Relaxed structures: Pm-3m HfIr3(100) on P213 CoSi(100)

5 cells of HfIr3(100) on 4 of CoSi(100), with [02-1] along [010]; the film is strained by −0.3% and −0.3% in the plane and +0.3% along its normal. The learned potential PET-MAD placed the film on the substrate, for up to three pairs of terminations. DFT then relaxed up to 6 Å on each side of the interface, with the rest of the substrate held and the rest of the film rigid, and the same atoms of each slab alone.

The interface (48 Co, 15 Hf, 45 Ir and 48 Si atoms), relaxed in r2SCAN+rVV10:
156
Lattice="8.7518 0 0 0 8.7518 0 0 0 38.4" pbc="T T F"
Si 2.671 2.561 7.529
Si 7.047 2.561 7.529
Si 2.671 6.937 7.529
Si 7.047 6.937 7.529
Co 0.473 1.757 7.595
Co 4.849 1.757 7.595
Co 0.473 6.132 7.595
Co 4.849 6.132 7.595
Si 0.418 3.941 8.171
Si 4.794 3.941 8.171
Si 0.418 8.317 8.171
Si 4.794 8.317 8.171
Co 2.644 0.418 8.404
Co 7.02 0.418 8.404
Co 2.644 4.793 8.404
Co 7.02 4.793 8.404
Si 3.968 1.772 9.671
Si 8.344 1.772 9.671
Co 1.739 2.651 9.684
Co 6.115 2.651 9.684
Si 3.968 6.148 9.671
Si 8.344 6.148 9.671
Co 1.739 7.027 9.684
Co 6.115 7.027 9.684
Si 1.769 0.405 10.485
Si 6.145 0.405 10.485
Si 1.769 4.781 10.485
Si 6.145 4.781 10.485
Co 3.916 3.902 10.565
Co 8.292 3.902 10.565
Co 3.916 8.278 10.565
Co 8.292 8.278 10.565
Co 0.455 1.722 11.817
Co 4.831 1.722 11.817
Co 0.455 6.098 11.817
Co 4.831 6.098 11.817
Si 2.596 2.591 11.858
Si 6.972 2.591 11.858
Si 2.596 6.967 11.858
Si 6.972 6.967 11.858
Co 2.644 0.456 12.718
Co 7.019 0.456 12.718
Si 0.41 3.966 12.672
Si 4.786 3.966 12.672
Co 2.644 4.832 12.718
Co 7.019 4.832 12.718
Si 0.41 8.342 12.672
Si 4.786 8.342 12.672
Si 3.966 1.778 14.04
Si 8.342 1.778 14.04
Co 1.732 2.644 13.994
Co 6.108 2.644 13.994
Si 3.966 6.154 14.04
Si 8.342 6.154 14.04
Co 1.732 7.019 13.994
Co 6.108 7.019 13.994
Si 6.154 0.404 14.842
Si 1.777 4.777 14.845
Si 1.779 0.414 14.872
Co 3.915 3.909 14.908
Co 8.287 3.916 14.909
Si 6.155 4.784 14.866
Co 3.905 8.294 14.909
Co 8.298 8.289 14.905
Co 0.47 1.73 16.186
Co 4.828 1.701 16.155
Si 6.966 2.607 16.222
Co 0.453 6.074 16.16
Co 4.835 6.088 16.178
Si 6.996 6.938 16.248
Si 2.588 6.981 16.22
Si 2.616 2.567 16.291
Co 7.008 0.478 17.027
Si 0.401 3.953 17.043
Si 4.773 3.975 17.043
Co 2.626 4.837 17.047
Si 4.767 8.333 17.029
Si 0.394 8.373 17.051
Co 2.649 0.452 17.182
Co 7.015 4.817 17.154
Co 6.015 2.617 18.298
Co 1.642 6.999 18.284
Co 6.088 7.02 18.315
Co 1.695 2.66 18.419
Si 8.319 1.755 18.523
Si 3.975 6.093 18.49
Si 8.233 6.135 18.675
Si 3.842 1.711 18.779
Si 6.042 0.549 19.06
Co 3.785 3.947 19.126
Si 1.688 4.971 19.111
Co 8.133 8.35 19.136
Co 8.387 3.881 19.206
Co 4.034 8.152 19.216
Si 1.787 0.054 19.507
Si 6.135 4.459 19.485
Ir 0.588 1.537 20.78
Ir 4.989 5.997 20.763
Ir 6.776 2.346 20.93
Ir 2.402 6.758 20.931
Ir 1.528 4.009 21.145
Ir 5.939 8.442 21.139
Ir 3.359 0.723 21.184
Ir 4.225 3.182 21.236
Ir 7.723 5.056 21.194
Ir 8.575 7.553 21.247
Ir 7.719 0.618 22.981
Ir 5.952 4.109 22.996
Hf 3.346 5.027 23.025
Ir 4.166 7.607 23.02
Hf 1.58 8.51 23.03
Hf 5.147 1.449 23.124
Ir 2.471 2.38 23.07
Hf 8.545 3.218 23.067
Ir 0.756 5.839 23.058
Hf 6.792 6.734 23.112
Ir 3.331 0.597 25.025
Ir 0.708 1.488 25.018
Ir 6.842 2.366 25.019
Ir 4.198 3.24 25.016
Ir 1.585 4.119 25.035
Ir 7.71 4.984 25.022
Ir 5.072 5.85 25.014
Ir 2.456 6.743 25.021
Ir 8.587 7.619 25.017
Ir 5.965 8.482 25.03
Ir 7.708 0.61 27.004
Hf 5.08 1.488 26.962
Ir 2.457 2.361 27.004
Hf 8.581 3.238 26.962
Ir 5.958 4.111 27.004
Hf 3.33 4.989 26.962
Ir 0.707 5.862 27.004
Hf 6.831 6.739 26.962
Ir 4.207 7.612 27.004
Hf 1.58 8.489 26.962
Ir 3.334 0.61 28.976
Ir 0.71 1.485 28.977
Ir 6.835 2.36 28.976
Ir 4.211 3.235 28.977
Ir 1.584 4.111 28.976
Ir 7.712 4.985 28.977
Ir 5.085 5.861 28.976
Ir 2.461 6.736 28.977
Ir 8.585 7.611 28.976
Ir 5.961 8.486 28.977
Ir 7.711 0.607 30.892
Hf 5.083 1.486 30.901
Ir 2.459 2.358 30.892
Hf 8.584 3.237 30.901
Ir 5.96 4.108 30.892
Hf 3.333 4.987 30.901
Ir 0.709 5.858 30.892
Hf 6.833 6.737 30.901
Ir 4.21 7.609 30.892
Hf 1.582 8.488 30.901

The strained slab of Pm-3m HfIr3(100) alone (15 Hf and 45 Ir atoms), relaxed in r2SCAN+rVV10:
60
Lattice="8.7518 0 0 0 8.7518 0 0 0 23.04" pbc="T T F"
Ir 3.288 0.628 6.647
Ir 0.665 1.499 6.647
Ir 6.789 2.378 6.647
Ir 4.165 3.25 6.647
Ir 1.538 4.129 6.647
Ir 7.666 5 6.647
Ir 5.038 5.879 6.647
Ir 2.415 6.751 6.647
Ir 8.539 7.629 6.647
Ir 5.916 8.501 6.647
Ir 7.665 0.626 8.518
Hf 5.039 1.501 8.538
Ir 2.414 2.376 8.518
Hf 8.54 3.251 8.538
Ir 5.915 4.127 8.518
Hf 3.289 5.002 8.538
Ir 0.663 5.877 8.518
Hf 6.79 6.752 8.538
Ir 4.164 7.628 8.518
Hf 1.539 8.502 8.539
Ir 3.289 0.626 10.513
Ir 0.663 1.502 10.513
Ir 6.789 2.377 10.513
Ir 4.163 3.252 10.513
Ir 1.538 4.127 10.513
Ir 7.664 5.003 10.513
Ir 5.039 5.878 10.513
Ir 2.413 6.753 10.513
Ir 8.54 7.628 10.513
Ir 5.914 8.503 10.513
Hf 5.037 1.503 12.447
Hf 8.538 3.254 12.447
Hf 3.287 5.004 12.447
Hf 6.788 6.754 12.447
Hf 1.537 8.505 12.447
Ir 7.665 0.626 12.489
Ir 2.414 2.376 12.489
Ir 5.915 4.127 12.489
Ir 0.663 5.877 12.489
Ir 4.164 7.627 12.489
Ir 3.291 0.625 14.461
Ir 0.667 1.5 14.462
Ir 6.792 2.376 14.461
Ir 4.168 3.251 14.462
Ir 1.541 4.126 14.461
Ir 7.668 5.001 14.462
Ir 5.041 5.876 14.461
Ir 2.417 6.751 14.462
Ir 8.542 7.627 14.461
Ir 5.918 8.502 14.462
Ir 7.667 0.623 16.377
Hf 5.04 1.502 16.386
Ir 2.416 2.373 16.377
Hf 8.54 3.252 16.386
Ir 5.917 4.124 16.377
Hf 3.289 5.002 16.386
Ir 0.666 5.874 16.377
Hf 6.79 6.753 16.386
Ir 4.167 7.624 16.377
Hf 1.539 8.503 16.386

The interface (48 Co, 15 Hf, 45 Ir and 48 Si atoms), relaxed in r2SCAN+rVV10:
156
Lattice="8.7518 0 0 0 8.7518 0 0 0 38.4" pbc="T T F"
Co 0.473 1.757 7.542
Co 4.849 1.757 7.542
Si 2.671 2.561 7.476
Si 7.047 2.561 7.476
Co 0.473 6.132 7.542
Co 4.849 6.132 7.542
Si 2.671 6.937 7.476
Si 7.047 6.937 7.476
Si 0.418 3.941 8.118
Si 4.794 3.941 8.118
Si 0.418 8.317 8.118
Si 4.794 8.317 8.118
Co 2.644 0.418 8.351
Co 7.02 0.418 8.351
Co 2.644 4.793 8.351
Co 7.02 4.793 8.351
Si 3.968 1.772 9.618
Si 8.344 1.772 9.618
Co 1.739 2.651 9.63
Co 6.115 2.651 9.63
Si 3.968 6.148 9.618
Si 8.344 6.148 9.618
Co 1.739 7.027 9.63
Co 6.115 7.027 9.63
Si 1.769 0.405 10.432
Si 6.145 0.405 10.432
Si 1.769 4.781 10.432
Si 6.145 4.781 10.432
Co 3.916 3.902 10.511
Co 8.292 3.902 10.511
Co 3.916 8.278 10.511
Co 8.292 8.278 10.511
Co 0.455 1.722 11.764
Co 4.831 1.722 11.764
Si 2.596 2.591 11.805
Si 6.972 2.591 11.805
Co 0.455 6.098 11.764
Co 4.831 6.098 11.764
Si 2.596 6.967 11.805
Si 6.972 6.967 11.805
Si 0.41 3.966 12.619
Si 4.786 3.966 12.619
Si 0.41 8.342 12.619
Si 4.786 8.342 12.619
Co 2.644 0.456 12.664
Co 7.019 0.456 12.664
Co 2.644 4.832 12.664
Co 7.019 4.832 12.664
Co 1.732 2.644 13.941
Co 6.108 2.644 13.941
Co 1.732 7.019 13.941
Co 6.108 7.019 13.941
Si 3.966 1.778 13.987
Si 8.342 1.778 13.987
Si 3.966 6.154 13.987
Si 8.342 6.154 13.987
Si 1.777 0.407 14.791
Si 6.156 0.407 14.809
Co 3.918 3.912 14.848
Si 1.778 4.779 14.803
Si 6.159 4.783 14.797
Co 8.299 3.912 14.852
Co 3.917 8.291 14.851
Co 8.288 8.292 14.853
Co 0.458 1.703 16.115
Co 4.845 1.712 16.125
Co 0.475 6.086 16.128
Co 4.832 6.091 16.12
Si 2.596 2.589 16.176
Si 7.002 2.577 16.207
Si 2.602 6.961 16.206
Si 6.98 6.978 16.184
Co 2.613 0.463 17
Si 4.818 3.93 16.951
Si 0.403 3.951 17.013
Co 2.655 4.805 17.037
Co 7.041 4.839 16.996
Si 0.419 8.313 16.974
Si 4.755 8.349 16.994
Co 7.044 0.459 17.065
Co 1.685 2.587 18.3
Co 6.121 2.606 18.332
Co 6.04 7.027 18.284
Co 1.689 6.938 18.372
Si 3.977 1.735 18.502
Si 3.913 6.139 18.468
Si 8.308 6.082 18.511
Si 8.284 1.75 18.71
Si 6.055 4.929 19.019
Si 1.622 0.425 19.055
Co 4.03 3.865 19.105
Co 8.293 8.194 19.127
Co 3.777 8.341 19.115
Si 6.087 0.326 19.16
Co 8.201 3.979 19.185
Si 1.902 4.632 19.208
Ir 6.897 6.298 20.914
Ir 5.07 1.135 21.094
Ir 1.648 8.197 21.143
Hf 2.49 2.112 21.15
Ir 8.622 2.933 21.234
Hf 7.758 0.347 21.348
Hf 5.93 3.696 21.282
Ir 3.287 4.704 21.275
Hf 0.698 5.662 21.273
Hf 4.305 7.218 21.257
Ir 3.358 0.3 23.112
Ir 7.727 4.689 23.137
Ir 5.992 8.155 23.121
Ir 0.786 1.175 23.155
Ir 6.857 2.048 23.163
Ir 4.208 2.899 23.151
Ir 1.59 3.803 23.153
Ir 5.128 5.522 23.15
Ir 2.481 6.442 23.174
Ir 8.612 7.307 23.161
Hf 7.743 0.298 25.137
Ir 5.113 1.166 25.131
Hf 2.489 2.042 25.147
Ir 8.616 2.924 25.146
Hf 5.987 3.799 25.141
Ir 3.363 4.676 25.144
Hf 0.733 5.545 25.145
Ir 6.869 6.426 25.132
Hf 4.243 7.303 25.131
Ir 1.623 8.174 25.149
Ir 3.365 0.298 27.098
Ir 0.738 1.171 27.097
Ir 6.865 2.048 27.098
Ir 4.239 2.922 27.097
Ir 1.614 3.798 27.098
Ir 7.739 4.672 27.097
Ir 5.115 5.549 27.098
Ir 2.488 6.423 27.097
Ir 8.616 7.299 27.098
Ir 5.989 8.173 27.097
Hf 7.739 0.299 29.045
Hf 2.488 2.05 29.045
Hf 5.988 3.8 29.045
Hf 0.737 5.55 29.045
Hf 4.238 7.301 29.045
Ir 5.113 1.172 29.087
Ir 8.614 2.922 29.087
Ir 3.363 4.673 29.087
Ir 6.864 6.423 29.087
Ir 1.613 8.173 29.087
Ir 3.365 0.296 30.945
Ir 0.741 1.168 30.944
Ir 6.866 2.046 30.945
Ir 4.242 2.918 30.944
Ir 1.615 3.797 30.945
Ir 7.743 4.669 30.944
Ir 5.115 5.547 30.945
Ir 2.492 6.419 30.944
Ir 8.616 7.298 30.945
Ir 5.993 8.169 30.944

The strained slab of Pm-3m HfIr3(100) alone (15 Hf and 45 Ir atoms), relaxed in r2SCAN+rVV10:
60
Lattice="8.7518 0 0 0 8.7518 0 0 0 23.04" pbc="T T F"
Hf 7.749 0.272 6.693
Ir 5.124 1.147 6.703
Hf 2.498 2.023 6.693
Ir 8.625 2.898 6.703
Hf 5.999 3.773 6.693
Ir 3.374 4.648 6.703
Hf 0.748 5.524 6.693
Ir 6.875 6.398 6.703
Hf 4.249 7.274 6.693
Ir 1.624 8.149 6.703
Ir 3.374 0.272 8.595
Ir 0.748 1.147 8.595
Ir 6.875 2.022 8.595
Ir 4.249 2.898 8.595
Ir 1.624 3.773 8.595
Ir 7.75 4.648 8.595
Ir 5.124 5.523 8.595
Ir 2.499 6.398 8.595
Ir 8.625 7.274 8.595
Ir 5.999 8.149 8.595
Hf 7.75 0.272 10.587
Ir 5.124 1.147 10.577
Hf 2.498 2.023 10.587
Ir 8.625 2.898 10.577
Hf 5.999 3.773 10.587
Ir 3.374 4.648 10.577
Hf 0.748 5.523 10.587
Ir 6.875 6.398 10.577
Hf 4.249 7.274 10.587
Ir 1.624 8.149 10.577
Ir 3.374 0.273 12.538
Ir 0.748 1.147 12.538
Ir 6.875 2.023 12.538
Ir 4.248 2.897 12.538
Ir 1.624 3.774 12.538
Ir 7.749 4.647 12.538
Ir 5.125 5.524 12.538
Ir 2.498 6.398 12.538
Ir 8.626 7.274 12.538
Ir 5.999 8.148 12.538
Hf 7.749 0.275 14.486
Ir 5.123 1.147 14.528
Hf 2.498 2.025 14.486
Ir 8.624 2.898 14.528
Hf 5.998 3.775 14.486
Ir 3.373 4.648 14.528
Hf 0.747 5.526 14.486
Ir 6.873 6.398 14.528
Hf 4.248 7.276 14.486
Ir 1.622 8.149 14.528
Ir 3.375 0.272 16.385
Ir 0.751 1.143 16.385
Ir 6.875 2.022 16.385
Ir 4.252 2.894 16.385
Ir 1.624 3.772 16.385
Ir 7.753 4.644 16.385
Ir 5.125 5.523 16.385
Ir 2.502 6.394 16.385
Ir 8.626 7.273 16.385
Ir 6.002 8.145 16.385
